Relaxed structures from a DFT study of an O vacancy in amorphous In-Ga-Zn oxide (In:Ga:Zn = 1:1:2)

They can include metastable forms and reference structures, such as a clean host or a free molecule. Learned potentials proposed many of the starting structures, and made any amorphous part.

A periodic cell (Ga18In18O89Zn36, charge +2), relaxed in r2SCAN:
161
Lattice="12.801 0 0 0 12.801 0 0 0 12.801" pbc="T T T"
O 10.651 6.229 0.112
In 4.057 8.569 0.068
Zn 1.352 7.361 0.27
O 3.752 0.754 0.405
O 9.255 11.695 0.443
O 8.807 2.13 0.571
O 10.222 8.906 0.566
O 6.094 2.503 0.741
Zn 12.124 5.016 0.698
Zn 3.929 5.453 0.739
O 5.375 10.14 0.722
O 2.155 9.213 0.758
O 7.599 5.025 1.02
Zn 5.528 0.677 1.149
O 11.398 0.721 1.107
Zn 0.216 2.41 1.164
O 0.039 11.048 1.244
O 0.392 6.409 1.54
Ga 7.567 3.256 1.565
Zn 9.571 7.352 1.623
O 11.619 3.569 1.837
O 4.542 7.455 1.808
O 7.58 7.836 1.761
Zn 11.3 9.879 1.75
Ga 2.804 0.627 1.945
O 1.02 0.934 1.997
In 10.251 2.107 2.19
O 4.785 4.66 2.226
Zn 6.44 9.526 2.218
Zn 8.917 11.659 2.338
In 6.332 6.162 2.428
O 3.01 11.632 2.492
Ga 12.39 12.569 2.474
In 1.576 10.064 2.651
O 5.74 12.621 2.889
O 8.777 3.296 2.975
O 10.532 6.515 3.035
Ga 12.332 6.984 3.042
O 12.461 8.898 3.028
O 10.782 11.405 3.078
O 3.549 1.721 3.17
O 7.829 10.393 3.221
O 8.462 0.485 3.437
Ga 4.426 3.262 3.379
Ga 4.16 8.177 3.51
O 5.119 9.767 3.69
Ga 4.449 11.497 3.669
O 11.458 1.155 3.802
O 6.188 2.699 3.917
O 2.448 8.62 3.923
O 0.564 11.627 3.891
Ga 6.697 0.899 4.039
O 7.633 5.557 4.024
In 9.699 4.853 4.069
O 5.184 6.869 4.286
O 0.295 6.446 4.6
Zn 1.886 0.04 4.679
In 11.899 10.205 4.667
In 10.004 0.032 4.786
O 11.535 3.905 4.776
O 3.532 4.049 4.834
Ga 8.2 9.793 4.826
O 9.985 9.235 4.898
Ga 12.3 2.282 5.034
O 1.271 1.815 5.098
Zn 7.028 3.929 5.178
O 3.542 12.062 5.189
Zn 6.802 6.713 5.338
Zn 4.273 5.629 5.601
In 1.478 7.759 5.658
O 6.194 0.34 5.754
O 7.74 8.262 5.847
Ga 2.429 3.037 5.909
O 8.79 3.674 5.902
O 10.156 6.181 5.865
Ga 9.645 7.867 6.059
O 0.298 9.38 6.117
O 11.055 11.557 6.05
In 12.244 5.301 6.155
O 9.009 0.637 6.486
O 6.076 5.274 6.48
O 3.194 6.939 6.468
O 7.967 10.743 6.487
Zn 4.319 0.343 6.55
O 11.658 1.757 6.751
O 1.169 4.015 6.886
Ga 7.47 12.558 6.887
O 3.6 2.14 7.007
Zn 9.753 2.388 7.012
Zn 9.321 5.001 7.199
Zn 9.896 10.53 7.274
O 0.354 6.766 7.397
Zn 6.865 9.353 7.439
Zn 11.867 12.747 7.435
Zn 0.869 10.448 7.574
O 10.066 8.588 7.712
O 11.088 4.352 7.786
Zn 3.698 8.064 7.859
O 0.787 12.268 8.023
Zn 12.593 3.009 8.096
Zn 6.529 5.947 8.219
Zn 1.607 5.412 8.34
Zn 11.897 7.887 8.277
O 5.113 9.417 8.3
O 2.436 9.534 8.309
O 4.303 12.743 8.476
O 8.354 5.467 8.749
O 7.271 7.99 8.743
O 10.52 11.693 8.733
O 7.367 12.422 8.703
O 9.319 2.136 8.954
In 3.766 2.158 9.046
O 12.658 9.488 9.103
Zn 9.101 0.157 9.269
O 2.621 6.769 9.339
In 3.717 10.864 9.325
O 0.336 4.447 9.52
Zn 8.443 3.728 9.637
Zn 11.369 5.13 9.621
In 9.097 7.592 9.592
Zn 5.892 0.21 9.727
O 3.01 4.07 9.696
O 5.266 6.251 9.651
Zn 0.953 0.063 9.829
O 12.579 1.746 9.785
O 11.07 6.974 9.886
Ga 11.336 10.489 9.913
In 1.662 8.468 10
In 5.689 8.39 10.12
O 2.387 1.379 10.432
O 5.418 1.988 10.358
Ga 3.647 5.641 10.545
In 10.76 2.158 10.565
O 10.075 9.351 10.628
In 1.339 3.185 10.801
O 3.678 9.089 10.786
O 2.096 11.481 10.817
O 10.192 4.081 10.855
O 4.954 11.7 10.873
O 9.685 0.485 11.179
O 7.359 3.998 11.205
O 12.161 11.494 11.223
Zn 6.389 5.761 11.286
O 8.21 6.825 11.382
O 7.282 9.753 11.469
Zn 3.362 0.037 11.552
O 0.365 8.439 11.676
Ga 5.799 3.077 11.794
Zn 11.211 7.807 11.786
O 4.743 4.615 11.88
O 5.666 7.482 12.016
Ga 6.123 11.044 12.14
O 2.926 6.481 12.227
Zn 9.125 10.048 12.158
In 9.042 5.091 12.286
In 0.957 10.472 12.258
Zn 11.075 12.321 12.509
Ga 8.473 0.514 12.604
O 0.556 3.656 12.582
O 6.77 12.726 12.554
Zn 7.371 8.082 12.673

A periodic cell (Ga18In18O89Zn36, charge +2), relaxed in HSE06:
161
Lattice="12.801 0 0 0 12.801 0 0 0 12.801" pbc="T T T"
O 10.655 6.209 0.093
In 4.061 8.573 0.065
Zn 1.368 7.372 0.269
O 3.766 0.736 0.415
O 9.277 11.694 0.454
O 8.843 2.11 0.572
O 10.226 8.891 0.578
O 6.133 2.497 0.731
Zn 12.155 5.026 0.692
Zn 3.927 5.448 0.736
O 2.164 9.229 0.748
O 5.386 10.118 0.712
O 7.635 5.013 1.014
O 11.414 0.718 1.107
Zn 5.543 0.678 1.152
Zn 0.306 2.45 1.19
O 0.04 11.038 1.235
Ga 7.614 3.245 1.54
O 0.382 6.444 1.536
Zn 9.562 7.332 1.614
O 7.56 7.805 1.747
O 11.68 3.572 1.831
O 4.534 7.444 1.789
Zn 11.298 9.879 1.76
Ga 2.819 0.622 1.949
O 1.035 0.924 1.989
In 10.309 2.135 2.162
O 4.791 4.653 2.23
Zn 6.431 9.506 2.227
In 6.335 6.138 2.417
Zn 8.907 11.657 2.352
O 3 11.632 2.508
Ga 12.396 12.568 2.46
In 1.571 10.066 2.64
O 5.713 12.629 2.91
O 8.813 3.28 2.958
O 10.524 6.498 3.03
Ga 12.317 6.989 3.039
O 12.451 8.903 3.043
O 10.781 11.412 3.081
O 3.531 1.747 3.156
O 7.844 10.348 3.214
Ga 4.429 3.267 3.397
O 8.428 0.448 3.475
Ga 4.151 8.169 3.487
O 5.099 9.762 3.684
Ga 4.435 11.492 3.682
O 11.45 1.17 3.801
O 2.438 8.613 3.885
O 0.559 11.629 3.874
O 6.172 2.689 3.961
O 7.63 5.539 4.012
Ga 6.676 0.892 4.063
In 9.689 4.847 4.073
O 5.182 6.868 4.257
O 0.285 6.447 4.592
Zn 1.875 0.045 4.67
In 11.902 10.221 4.664
In 10.004 0.046 4.772
O 11.527 3.911 4.781
Ga 8.207 9.791 4.833
O 3.53 4.049 4.853
O 9.991 9.251 4.935
Ga 12.292 2.289 5.039
O 1.262 1.824 5.109
Zn 7.018 3.932 5.198
O 3.533 12.074 5.195
Zn 6.798 6.715 5.305
Zn 4.261 5.653 5.591
In 1.46 7.769 5.62
O 6.185 0.337 5.779
O 7.742 8.257 5.84
Ga 2.422 3.04 5.922
O 8.784 3.675 5.909
O 10.15 6.187 5.857
O 11.052 11.571 6.032
In 12.241 5.305 6.145
Ga 9.639 7.868 6.068
O 0.331 9.409 6.086
O 3.187 6.995 6.422
O 9.01 0.622 6.474
O 6.065 5.3 6.472
O 7.958 10.737 6.484
Zn 4.309 0.342 6.572
O 11.65 1.765 6.752
O 1.16 4.023 6.887
Ga 7.474 12.553 6.885
O 3.577 2.141 7.036
Zn 9.736 2.373 7.005
Zn 9.335 5.003 7.195
Zn 9.904 10.527 7.253
O 0.335 6.773 7.375
Zn 6.864 9.347 7.444
Zn 11.856 12.749 7.424
Zn 0.872 10.44 7.584
O 10.056 8.583 7.717
O 11.095 4.365 7.784
Zn 3.671 8.1 7.829
O 0.756 12.258 8.04
Zn 12.589 3.023 8.097
Zn 6.525 5.933 8.22
Zn 1.568 5.431 8.348
Zn 11.883 7.872 8.293
O 5.109 9.412 8.304
O 2.44 9.558 8.341
O 4.279 12.735 8.498
O 8.345 5.456 8.736
O 10.513 11.672 8.732
O 7.359 12.431 8.696
O 7.269 7.999 8.762
O 9.303 2.125 8.948
In 3.757 2.173 9.064
O 12.66 9.468 9.103
Zn 9.095 0.132 9.273
O 2.61 6.773 9.335
In 3.723 10.865 9.354
O 0.33 4.452 9.537
Zn 8.43 3.724 9.63
Zn 11.354 5.119 9.627
O 5.255 6.241 9.646
In 9.088 7.608 9.605
Zn 5.878 0.213 9.716
O 3.003 4.069 9.722
Zn 0.959 0.072 9.83
O 12.57 1.769 9.811
O 11.042 6.962 9.886
Ga 11.345 10.478 9.908
In 1.675 8.47 10.006
In 5.66 8.365 10.099
O 2.379 1.394 10.434
O 5.409 1.997 10.357
In 10.734 2.143 10.535
Ga 3.637 5.644 10.548
O 10.09 9.344 10.633
In 1.333 3.195 10.808
O 3.678 9.088 10.788
O 2.102 11.489 10.839
O 10.187 4.056 10.86
O 4.97 11.698 10.882
O 9.684 0.481 11.176
O 7.358 3.997 11.201
O 12.161 11.479 11.222
Zn 6.382 5.759 11.278
O 8.204 6.82 11.376
O 7.308 9.759 11.496
Zn 3.367 0.052 11.551
O 0.38 8.448 11.666
Ga 5.804 3.082 11.796
Zn 11.215 7.805 11.788
O 4.75 4.616 11.883
O 5.652 7.49 11.988
Ga 6.137 11.036 12.144
O 2.928 6.484 12.218
Zn 9.145 10.045 12.169
In 9.043 5.1 12.259
In 0.958 10.473 12.255
Zn 11.088 12.325 12.508
Ga 8.49 0.499 12.614
O 0.676 3.697 12.618
O 6.793 12.705 12.582
Zn 7.35 8.081 12.661

A periodic cell (Ga18In18O89Zn36, charge +2), relaxed in r2SCAN:
161
Lattice="12.801 0 0 0 12.801 0 0 0 12.801" pbc="T T T"
O 10.672 6.236 0.101
In 4.078 8.575 0.058
Zn 1.373 7.366 0.259
O 3.774 0.759 0.395
O 9.277 11.701 0.433
O 8.83 2.136 0.561
O 10.244 8.912 0.556
O 6.116 2.508 0.731
Zn 12.143 5.022 0.687
Zn 3.953 5.461 0.729
O 2.177 9.219 0.747
O 5.397 10.146 0.712
O 7.622 5.031 1.01
Zn 5.55 0.682 1.139
O 11.42 0.728 1.096
Zn 0.236 2.415 1.153
O 0.06 11.054 1.233
O 0.413 6.414 1.529
Ga 7.589 3.262 1.555
Zn 9.592 7.358 1.612
Zn 11.321 9.886 1.74
O 11.642 3.576 1.83
O 4.563 7.46 1.797
O 7.601 7.842 1.751
Ga 2.826 0.633 1.934
O 1.042 0.94 1.985
In 10.274 2.114 2.18
O 4.807 4.665 2.216
Zn 6.462 9.532 2.208
Zn 8.939 11.665 2.328
In 6.354 6.167 2.418
O 3.032 11.638 2.482
Ga 12.412 12.575 2.464
In 1.598 10.07 2.641
O 5.761 12.626 2.879
O 8.798 3.302 2.965
O 10.553 6.521 3.024
Ga 12.353 6.99 3.03
O 12.482 8.904 3.017
O 10.803 11.412 3.067
O 3.571 1.726 3.159
O 7.851 10.399 3.211
O 8.483 0.491 3.428
Ga 4.448 3.267 3.369
Ga 4.182 8.182 3.499
O 5.14 9.773 3.679
Ga 4.47 11.502 3.659
O 11.481 1.161 3.791
O 6.209 2.704 3.908
O 2.469 8.625 3.911
O 0.586 11.633 3.881
Ga 6.719 0.904 4.03
O 7.655 5.563 4.014
In 9.721 4.859 4.058
O 5.205 6.875 4.276
O 0.317 6.451 4.588
Zn 1.907 0.045 4.669
In 11.92 10.211 4.656
In 10.026 0.039 4.776
O 11.556 3.911 4.766
O 3.554 4.054 4.824
Ga 8.222 9.799 4.816
O 10.006 9.241 4.888
Ga 12.322 2.288 5.023
O 1.294 1.821 5.088
Zn 7.05 3.934 5.168
O 3.564 12.067 5.18
Zn 6.823 6.719 5.328
Zn 4.294 5.635 5.59
In 1.5 7.765 5.646
O 6.216 0.346 5.745
O 7.762 8.269 5.836
Ga 2.451 3.043 5.899
O 8.812 3.679 5.892
O 10.177 6.187 5.854
Ga 9.666 7.873 6.048
O 11.077 11.563 6.04
In 12.265 5.308 6.144
O 0.32 9.386 6.105
Zn 4.34 0.349 6.541
O 9.031 0.643 6.476
O 6.098 5.28 6.47
O 3.215 6.945 6.457
O 7.989 10.749 6.477
O 11.68 1.763 6.74
O 1.191 4.021 6.874
Ga 7.493 12.564 6.878
O 3.621 2.145 6.997
Zn 9.775 2.395 7.003
Zn 9.342 5.007 7.189
Zn 9.918 10.536 7.264
O 0.375 6.772 7.386
Zn 6.886 9.359 7.429
Zn 11.889 12.753 7.425
Zn 0.891 10.453 7.564
O 10.087 8.594 7.701
O 11.109 4.358 7.775
Zn 3.719 8.069 7.848
O 0.809 12.273 8.012
Zn 12.614 3.015 8.084
Zn 6.55 5.951 8.209
Zn 1.629 5.418 8.328
Zn 11.919 7.893 8.266
O 5.135 9.422 8.29
O 2.458 9.539 8.298
O 4.326 12.748 8.466
O 8.375 5.472 8.739
O 7.292 7.995 8.733
O 10.542 11.699 8.723
O 7.39 12.429 8.694
O 9.344 2.142 8.945
In 3.789 2.164 9.036
O 12.68 9.494 9.092
Zn 9.125 0.164 9.26
O 2.642 6.773 9.329
In 3.739 10.869 9.315
O 0.358 4.453 9.507
Zn 8.465 3.733 9.627
Zn 11.39 5.136 9.61
O 5.287 6.256 9.641
In 9.118 7.597 9.581
Zn 5.915 0.215 9.718
O 3.032 4.074 9.686
Zn 0.975 0.068 9.818
O 12.601 1.75 9.772
O 11.091 6.979 9.875
Ga 11.359 10.495 9.903
In 1.684 8.473 9.99
In 5.711 8.395 10.109
O 5.439 1.993 10.35
O 2.409 1.384 10.421
Ga 3.669 5.646 10.535
In 10.784 2.165 10.558
O 10.098 9.357 10.618
In 1.36 3.19 10.788
O 10.214 4.088 10.845
O 3.7 9.094 10.776
O 2.118 11.487 10.806
O 4.976 11.705 10.864
O 9.709 0.492 11.17
O 7.381 4.003 11.194
O 12.184 11.5 11.212
Zn 6.411 5.767 11.275
O 8.232 6.831 11.371
Zn 3.384 0.042 11.541
O 7.304 9.759 11.459
O 0.386 8.444 11.665
Ga 5.821 3.083 11.785
Zn 11.233 7.812 11.775
O 4.765 4.62 11.871
O 5.687 7.488 12.006
Zn 9.147 10.054 12.148
Ga 6.145 11.049 12.13
O 2.947 6.487 12.217
In 0.979 10.478 12.248
In 9.063 5.097 12.275
Zn 11.098 12.327 12.499
O 6.793 12.732 12.544
Ga 8.495 0.52 12.595
O 0.564 3.656 12.564
Zn 7.393 8.088 12.662

A periodic cell (Ga18In18O89Zn36, charge +2), relaxed in HSE06:
161
Lattice="12.801 0 0 0 12.801 0 0 0 12.801" pbc="T T T"
O 10.678 6.214 0.082
In 4.083 8.579 0.054
Zn 1.39 7.379 0.258
O 3.79 0.741 0.406
O 9.3 11.7 0.444
O 8.867 2.115 0.561
O 10.248 8.896 0.567
O 6.157 2.502 0.722
Zn 12.181 5.034 0.68
Zn 3.947 5.454 0.726
O 2.186 9.236 0.737
O 5.408 10.123 0.702
O 7.659 5.018 1.005
Zn 5.567 0.682 1.142
O 11.436 0.724 1.096
Zn 0.338 2.461 1.182
O 0.062 11.044 1.224
Ga 7.638 3.25 1.53
O 0.405 6.452 1.526
Zn 9.583 7.337 1.603
O 7.58 7.809 1.736
O 11.708 3.579 1.819
O 4.556 7.449 1.778
Zn 11.319 9.885 1.75
Ga 2.843 0.626 1.939
O 1.058 0.929 1.976
In 10.337 2.144 2.148
O 4.812 4.658 2.219
Zn 6.452 9.51 2.216
Zn 8.928 11.663 2.342
In 6.356 6.141 2.405
Ga 12.418 12.575 2.449
O 3.022 11.636 2.498
In 1.592 10.072 2.629
O 8.839 3.284 2.948
O 5.734 12.634 2.9
O 10.545 6.504 3.02
Ga 12.337 6.996 3.029
O 12.472 8.909 3.033
O 3.552 1.753 3.147
O 10.802 11.419 3.07
O 7.867 10.352 3.202
Ga 4.45 3.272 3.387
O 8.447 0.452 3.465
Ga 4.172 8.174 3.475
O 5.121 9.767 3.673
Ga 4.456 11.496 3.672
O 11.473 1.177 3.79
O 6.194 2.694 3.95
O 2.459 8.618 3.874
O 0.58 11.636 3.863
O 7.65 5.543 4.001
Ga 6.697 0.898 4.054
In 9.71 4.852 4.063
O 5.204 6.873 4.246
O 0.306 6.453 4.582
Zn 1.897 0.051 4.66
In 11.923 10.228 4.654
In 10.026 0.053 4.76
O 11.549 3.917 4.77
O 3.552 4.054 4.843
Ga 8.229 9.796 4.822
O 10.013 9.257 4.925
Ga 12.313 2.295 5.029
O 1.283 1.83 5.099
Zn 7.039 3.937 5.189
O 3.554 12.079 5.185
Zn 6.82 6.721 5.293
Zn 4.282 5.659 5.58
In 1.481 7.776 5.609
O 6.205 0.343 5.77
O 10.172 6.193 5.847
O 7.764 8.262 5.829
Ga 2.444 3.046 5.912
O 8.805 3.681 5.899
O 11.073 11.578 6.021
In 12.262 5.311 6.134
Ga 9.661 7.874 6.058
O 0.353 9.416 6.075
O 3.207 7.001 6.411
O 9.031 0.627 6.463
O 6.086 5.306 6.462
O 7.979 10.743 6.473
Zn 4.329 0.347 6.562
O 11.671 1.772 6.742
O 1.182 4.029 6.877
Ga 7.495 12.558 6.874
O 3.598 2.147 7.026
Zn 9.756 2.378 6.995
Zn 9.356 5.009 7.185
Zn 9.925 10.533 7.241
O 0.356 6.779 7.364
Zn 6.886 9.353 7.433
Zn 11.877 12.755 7.413
Zn 0.894 10.446 7.574
O 10.077 8.589 7.707
O 11.117 4.371 7.774
Zn 3.691 8.107 7.816
O 0.776 12.265 8.031
Zn 12.611 3.029 8.088
Zn 6.547 5.938 8.209
Zn 1.59 5.438 8.338
Zn 11.903 7.877 8.283
O 5.13 9.418 8.293
O 2.461 9.565 8.331
O 4.3 12.741 8.489
O 8.366 5.461 8.726
O 10.535 11.678 8.72
O 7.38 12.436 8.685
O 7.291 8.004 8.752
O 9.323 2.13 8.938
In 3.778 2.179 9.055
O 12.681 9.473 9.092
Zn 9.115 0.135 9.262
O 2.632 6.78 9.324
In 3.745 10.871 9.345
O 0.352 4.459 9.528
Zn 8.45 3.73 9.62
Zn 11.375 5.124 9.617
O 5.276 6.246 9.635
In 9.109 7.614 9.595
Zn 5.899 0.219 9.706
O 3.025 4.075 9.711
Zn 0.98 0.079 9.82
O 12.592 1.776 9.803
O 11.063 6.967 9.876
Ga 11.367 10.484 9.897
In 1.696 8.476 9.995
In 5.681 8.37 10.087
O 5.431 2.002 10.349
O 2.4 1.4 10.425
In 10.754 2.147 10.523
Ga 3.659 5.65 10.537
O 10.112 9.349 10.623
In 1.355 3.202 10.799
O 10.209 4.06 10.849
O 3.7 9.094 10.777
O 2.124 11.496 10.829
O 4.992 11.704 10.873
O 9.705 0.484 11.165
O 7.38 4.002 11.191
O 12.183 11.484 11.21
Zn 6.403 5.764 11.268
O 8.226 6.825 11.366
Zn 3.39 0.059 11.541
O 7.331 9.764 11.486
O 0.402 8.454 11.655
Ga 5.825 3.088 11.788
Zn 11.236 7.81 11.778
O 4.772 4.621 11.873
O 5.674 7.496 11.977
Ga 6.159 11.041 12.134
In 9.065 5.105 12.249
O 2.95 6.491 12.207
Zn 9.167 10.051 12.159
In 0.979 10.479 12.244
Zn 11.11 12.33 12.498
Ga 8.513 0.504 12.605
O 0.71 3.71 12.611
Zn 7.372 8.087 12.65
O 6.816 12.711 12.572

A periodic cell (Ga18In18O89Zn36, charge +2), relaxed in r2SCAN:
161
Lattice="12.801 0 0 0 12.801 0 0 0 12.801" pbc="T T T"
O 10.673 6.234 0.091
In 4.076 8.551 0.052
Zn 1.369 7.354 0.244
O 3.783 0.777 0.421
O 9.314 11.707 0.45
O 8.841 2.132 0.557
O 10.273 8.908 0.554
O 6.121 2.502 0.744
Zn 12.142 5.022 0.682
O 2.183 9.209 0.75
O 5.384 10.132 0.707
Zn 3.949 5.436 0.766
O 7.624 5.025 1.018
Zn 5.563 0.672 1.15
O 11.444 0.739 1.089
Zn 0.246 2.422 1.168
O 0.071 11.056 1.226
O 0.403 6.419 1.524
Ga 7.598 3.255 1.553
Zn 9.591 7.361 1.598
O 7.605 7.837 1.725
Zn 11.333 9.889 1.743
O 11.644 3.584 1.838
O 4.602 7.474 1.81
Ga 2.837 0.642 1.959
O 1.052 0.95 2.006
In 10.284 2.115 2.176
O 4.812 4.663 2.25
Zn 6.452 9.516 2.2
Zn 8.943 11.662 2.337
In 6.365 6.171 2.422
O 3.041 11.643 2.494
Ga 12.422 12.578 2.462
In 1.607 10.072 2.636
O 5.758 12.629 2.897
O 8.797 3.289 2.97
O 10.542 6.524 3.021
Ga 12.342 6.99 3.023
O 12.49 8.904 3.022
O 10.813 11.416 3.067
O 3.562 1.729 3.205
O 7.856 10.378 3.193
O 8.479 0.479 3.443
Ga 4.445 3.27 3.405
Ga 4.188 8.186 3.505
O 5.149 9.774 3.698
Ga 4.474 11.501 3.676
O 11.482 1.162 3.791
O 6.201 2.7 3.939
O 2.473 8.629 3.915
O 0.597 11.636 3.878
Ga 6.718 0.904 4.046
O 7.656 5.566 4.021
In 9.716 4.857 4.055
O 5.21 6.884 4.292
O 0.304 6.432 4.579
In 11.925 10.224 4.649
Zn 1.917 0.051 4.673
In 10.028 0.049 4.786
O 11.548 3.903 4.767
Ga 8.228 9.8 4.806
O 3.543 4.074 4.852
O 10.016 9.25 4.893
Ga 12.322 2.286 5.025
O 1.292 1.821 5.103
Zn 7.046 3.937 5.178
O 3.562 12.052 5.201
Zn 6.83 6.724 5.339
Zn 4.285 5.66 5.602
In 1.464 7.755 5.631
O 6.215 0.339 5.759
O 7.771 8.276 5.838
Ga 2.447 3.043 5.92
O 8.807 3.687 5.896
O 10.176 6.189 5.854
Ga 9.673 7.878 6.045
O 11.095 11.578 6.04
In 12.252 5.296 6.146
O 0.313 9.389 6.103
O 3.244 7.048 6.436
Zn 4.341 0.351 6.55
O 9.034 0.658 6.484
O 6.086 5.282 6.467
O 8.022 10.766 6.463
O 11.679 1.762 6.744
O 1.181 4.024 6.884
Ga 7.501 12.571 6.886
O 3.613 2.139 7.011
Zn 9.774 2.41 7.016
Zn 9.325 5.021 7.19
Zn 9.944 10.537 7.253
O 0.368 6.767 7.378
Zn 11.899 12.759 7.439
Zn 3.848 8.419 7.473
Zn 6.971 9.395 7.457
Zn 0.886 10.467 7.549
O 10.074 8.595 7.707
O 11.087 4.348 7.769
O 0.814 12.274 8.036
Zn 12.594 2.993 8.093
Zn 6.517 5.904 8.221
O 5.185 9.548 8.243
Zn 11.906 7.881 8.271
O 2.487 9.58 8.26
Zn 1.58 5.385 8.359
O 4.334 12.763 8.483
O 8.352 5.468 8.741
O 7.257 7.994 8.74
O 10.555 11.69 8.724
O 7.398 12.41 8.699
O 9.332 2.137 8.954
In 3.774 2.124 9.059
O 12.699 9.482 9.076
Zn 9.133 0.152 9.264
In 3.724 10.908 9.351
O 0.313 4.383 9.513
O 2.513 6.646 9.459
Zn 8.45 3.728 9.634
Zn 11.369 5.123 9.608
O 5.251 6.203 9.646
In 9.095 7.601 9.592
Zn 5.933 0.209 9.733
O 3.019 4.007 9.729
O 12.577 1.709 9.797
Zn 0.941 0.032 9.863
O 11.072 6.966 9.862
In 1.71 8.443 9.924
Ga 11.375 10.481 9.897
In 5.604 8.33 10.033
O 2.39 1.342 10.446
O 5.438 1.976 10.369
In 10.768 2.162 10.572
Ga 3.631 5.595 10.57
O 10.119 9.347 10.619
O 3.688 9.085 10.741
In 1.34 3.145 10.804
O 2.131 11.471 10.831
O 10.197 4.083 10.85
O 4.984 11.711 10.887
O 9.71 0.474 11.172
O 7.368 4.003 11.202
O 12.204 11.498 11.199
Zn 6.392 5.764 11.285
O 8.221 6.823 11.371
O 7.354 9.784 11.488
Zn 3.383 0.038 11.581
O 0.405 8.429 11.635
Ga 5.816 3.073 11.797
Zn 11.25 7.806 11.765
O 4.756 4.607 11.898
O 5.684 7.509 11.964
Ga 6.161 11.035 12.138
Zn 9.179 10.059 12.161
In 0.98 10.441 12.242
In 9.055 5.101 12.277
O 2.973 6.489 12.28
Zn 11.124 12.328 12.497
Ga 8.508 0.507 12.605
O 0.585 3.665 12.584
Zn 7.383 8.112 12.634
O 6.807 12.716 12.575

A periodic cell (Ga18In18O89Zn36, charge +2), relaxed in HSE06:
161
Lattice="12.801 0 0 0 12.801 0 0 0 12.801" pbc="T T T"
In 4.082 8.552 0.042
O 10.674 6.212 0.074
Zn 1.384 7.366 0.242
O 3.799 0.763 0.433
O 9.347 11.716 0.47
O 8.878 2.114 0.562
O 10.289 8.892 0.572
O 6.16 2.498 0.737
Zn 12.168 5.028 0.678
O 2.195 9.222 0.738
O 5.394 10.109 0.695
Zn 3.946 5.431 0.769
O 7.658 5.012 1.016
O 11.47 0.744 1.089
Zn 5.58 0.675 1.156
Zn 0.329 2.458 1.194
O 0.078 11.048 1.217
Ga 7.644 3.244 1.534
O 0.391 6.453 1.517
Zn 9.579 7.343 1.59
O 7.585 7.808 1.704
O 11.707 3.589 1.843
O 4.597 7.459 1.785
Zn 11.339 9.89 1.756
Ga 2.854 0.638 1.966
O 1.071 0.943 2.005
In 10.343 2.144 2.151
Zn 6.448 9.498 2.204
O 4.818 4.656 2.256
In 6.37 6.148 2.408
Zn 8.938 11.66 2.356
O 3.034 11.642 2.51
Ga 12.433 12.579 2.45
In 1.605 10.075 2.623
O 5.736 12.636 2.919
O 8.836 3.273 2.957
O 10.533 6.509 3.016
Ga 12.326 6.994 3.018
O 12.485 8.907 3.04
O 10.818 11.424 3.072
O 3.549 1.75 3.197
O 7.871 10.336 3.19
Ga 4.449 3.273 3.424
O 8.448 0.442 3.485
Ga 4.18 8.177 3.474
O 5.132 9.768 3.689
Ga 4.464 11.495 3.687
O 11.476 1.177 3.791
O 2.466 8.622 3.874
O 0.595 11.637 3.862
O 6.19 2.69 3.977
O 7.654 5.55 4.008
Ga 6.7 0.897 4.072
In 9.708 4.851 4.06
O 5.209 6.884 4.259
O 0.293 6.429 4.568
In 11.929 10.241 4.647
Zn 1.91 0.056 4.665
In 10.032 0.066 4.776
O 11.539 3.909 4.775
Ga 8.235 9.8 4.815
O 3.543 4.073 4.871
O 10.023 9.268 4.93
Ga 12.317 2.294 5.03
O 1.285 1.83 5.115
Zn 7.037 3.941 5.195
O 3.557 12.061 5.208
Zn 6.827 6.728 5.303
Zn 4.272 5.687 5.588
In 1.442 7.764 5.588
O 6.208 0.34 5.787
O 10.17 6.197 5.848
O 7.773 8.271 5.832
Ga 2.441 3.046 5.934
O 8.801 3.689 5.902
O 11.092 11.591 6.024
In 12.247 5.3 6.138
Ga 9.666 7.879 6.055
O 0.347 9.418 6.071
O 3.232 7.108 6.38
O 9.038 0.643 6.477
O 6.072 5.306 6.452
O 8.012 10.761 6.463
Zn 4.333 0.352 6.572
O 11.672 1.77 6.744
O 1.171 4.031 6.884
Ga 7.506 12.567 6.887
O 3.59 2.14 7.042
Zn 9.759 2.398 7.01
Zn 9.337 5.024 7.186
Zn 9.95 10.537 7.233
O 0.347 6.776 7.356
Zn 3.813 8.495 7.405
Zn 11.885 12.763 7.432
Zn 6.974 9.388 7.465
Zn 0.884 10.461 7.558
O 10.058 8.592 7.714
O 11.092 4.361 7.767
Zn 12.589 3.006 8.092
O 0.781 12.266 8.053
Zn 6.511 5.874 8.216
O 5.177 9.543 8.23
Zn 11.885 7.864 8.286
O 2.488 9.609 8.285
Zn 1.54 5.405 8.365
O 4.311 12.757 8.507
O 8.338 5.453 8.727
O 10.548 11.669 8.724
O 7.392 12.422 8.696
O 7.249 8.003 8.765
O 9.318 2.127 8.95
In 3.763 2.131 9.08
O 12.698 9.46 9.073
Zn 9.128 0.128 9.271
In 3.726 10.91 9.383
O 0.304 4.386 9.527
O 2.501 6.644 9.464
Zn 8.437 3.723 9.63
Zn 11.35 5.111 9.614
O 5.232 6.173 9.63
In 9.08 7.621 9.61
Zn 5.92 0.211 9.728
O 12.567 1.729 9.822
O 3.008 3.998 9.761
Zn 0.944 0.038 9.866
O 11.039 6.954 9.86
In 1.715 8.441 9.919
Ga 11.384 10.47 9.893
In 5.537 8.282 9.979
O 5.429 1.983 10.373
O 2.379 1.352 10.453
In 10.744 2.149 10.545
Ga 3.614 5.586 10.579
O 10.138 9.337 10.629
O 3.677 9.082 10.732
In 1.326 3.148 10.809
O 10.188 4.059 10.855
O 2.139 11.477 10.853
O 5.002 11.704 10.897
O 9.711 0.472 11.173
O 7.365 4.003 11.2
O 12.207 11.484 11.197
Zn 6.383 5.765 11.274
O 8.213 6.815 11.366
O 7.408 9.809 11.54
Zn 3.389 0.052 11.584
O 0.42 8.437 11.623
Ga 5.821 3.079 11.802
Zn 11.254 7.801 11.767
O 4.765 4.61 11.904
O 5.67 7.529 11.914
Ga 6.181 11.03 12.146
Zn 9.218 10.061 12.187
In 0.984 10.437 12.237
In 9.053 5.109 12.254
O 2.976 6.488 12.273
Zn 11.144 12.338 12.497
Ga 8.528 0.493 12.618
O 0.68 3.696 12.61
Zn 7.361 8.118 12.612
O 6.832 12.699 12.605
